Relaxed structures: In0.0625Ga0.9375Sb/Al0.0625Ga0.9375Sb on GaSb(110)

Each layer is strained to the substrate's lattice, and an alloy is one quasirandom cell.

A superlattice of the two layers (Al2Ga60In2Sb64), relaxed in r2SCAN:
128
Lattice="8.6394 0 0 0 12.218 0 0 0 34.6984" pbc="T T T"
In 0 0.003 1.078
Sb 2.159 4.574 1.101
Sb 6.481 4.574 1.101
Ga 0 6.108 1.103
Ga 4.32 6.1 1.098
Sb 2.246 10.603 1.098
Sb 6.394 10.603 1.098
Ga 4.32 12.213 1.101
Sb 4.32 1.518 3.274
Ga 2.179 3.076 3.29
Ga 6.461 3.076 3.29
Sb 0 7.631 3.275
Sb 4.32 7.604 3.285
Ga 2.176 9.139 3.292
Ga 6.463 9.139 3.292
Sb 0 1.595 3.351
Ga 0 0.002 5.446
Sb 2.173 4.597 5.449
Sb 6.467 4.598 5.449
Ga 0 6.111 5.446
Ga 4.32 6.108 5.448
Sb 2.161 10.686 5.447
Sb 6.479 10.686 5.447
Ga 4.32 12.217 5.446
Sb 0 1.594 7.544
Sb 4.32 1.518 7.619
Ga 2.178 3.075 7.607
Ga 6.461 3.075 7.607
Sb 0 7.631 7.617
Sb 4.32 7.605 7.61
Ga 2.176 9.14 7.603
Ga 6.464 9.14 7.603
In 0 0.005 9.819
Sb 2.158 4.575 9.794
Sb 6.481 4.575 9.794
Ga 0 6.109 9.788
Ga 4.32 6.1 9.797
Sb 2.245 10.604 9.796
Sb 6.394 10.604 9.796
Ga 4.32 12.213 9.791
Sb 4.32 1.523 11.962
Ga 2.181 3.085 11.987
Ga 6.458 3.085 11.987
Sb 0 7.627 11.963
Sb 4.32 7.591 11.993
Ga 2.179 9.132 11.984
Ga 6.461 9.132 11.984
Sb 0 1.609 12.085
Ga 4.32 0.001 14.131
Ga 0 6.113 14.137
Sb 2.16 10.69 14.13
Sb 6.48 10.69 14.13
Ga 0 0.006 14.172
Sb 2.168 4.594 14.155
Sb 6.471 4.594 14.155
Ga 4.32 6.113 14.174
Sb 0 1.532 16.325
Sb 4.32 1.524 16.3
Ga 2.162 3.057 16.306
Ga 6.477 3.057 16.306
Sb 0 7.643 16.299
Sb 4.32 7.65 16.316
Ga 2.161 9.173 16.301
Ga 6.479 9.173 16.301
Al 0 0.005 18.49
Ga 4.32 0.001 18.468
Sb 2.161 4.586 18.468
Sb 6.479 4.586 18.468
Ga 0 6.116 18.463
Ga 4.32 6.116 18.473
Sb 2.166 10.687 18.472
Sb 6.473 10.687 18.472
Sb 0 1.545 20.649
Sb 4.32 1.531 20.631
Ga 2.164 3.067 20.637
Ga 6.476 3.067 20.637
Sb 0 7.639 20.63
Sb 4.32 7.637 20.638
Ga 2.163 9.164 20.636
Ga 6.476 9.164 20.636
Ga 0 0.008 22.795
Ga 4.32 0.005 22.795
Sb 2.163 4.59 22.798
Sb 6.477 4.59 22.798
Ga 0 6.115 22.795
Ga 4.32 6.114 22.796
Sb 2.159 10.695 22.797
Sb 6.48 10.695 22.797
Sb 0 1.543 24.944
Sb 4.32 1.53 24.961
Ga 2.163 3.064 24.958
Ga 6.476 3.064 24.958
Sb 0 7.639 24.961
Sb 4.32 7.635 24.956
Ga 2.164 9.163 24.958
Ga 6.476 9.163 24.958
Al 0 0.002 27.103
Ga 4.32 0.001 27.124
Sb 2.161 4.585 27.125
Sb 6.479 4.585 27.125
Ga 0 6.114 27.127
Ga 4.32 6.115 27.122
Sb 2.167 10.686 27.122
Sb 6.473 10.686 27.122
Sb 0 1.531 29.268
Sb 4.32 1.524 29.292
Ga 2.161 3.056 29.287
Ga 6.478 3.056 29.287
Sb 0 7.64 29.293
Sb 4.32 7.648 29.279
Ga 2.16 9.17 29.292
Ga 6.479 9.17 29.292
Ga 0 0.004 31.421
Sb 2.168 4.593 31.439
Sb 6.471 4.593 31.439
Ga 4.32 6.11 31.421
Ga 4.32 0.001 31.461
Ga 0 6.112 31.458
Sb 2.16 10.69 31.462
Sb 6.48 10.69 31.462
Sb 0 1.605 33.511
Sb 4.32 1.523 33.63
Ga 2.18 3.082 33.606
Ga 6.459 3.082 33.606
Sb 0 7.628 33.63
Sb 4.32 7.59 33.6
Ga 2.18 9.132 33.607
Ga 6.46 9.132 33.607
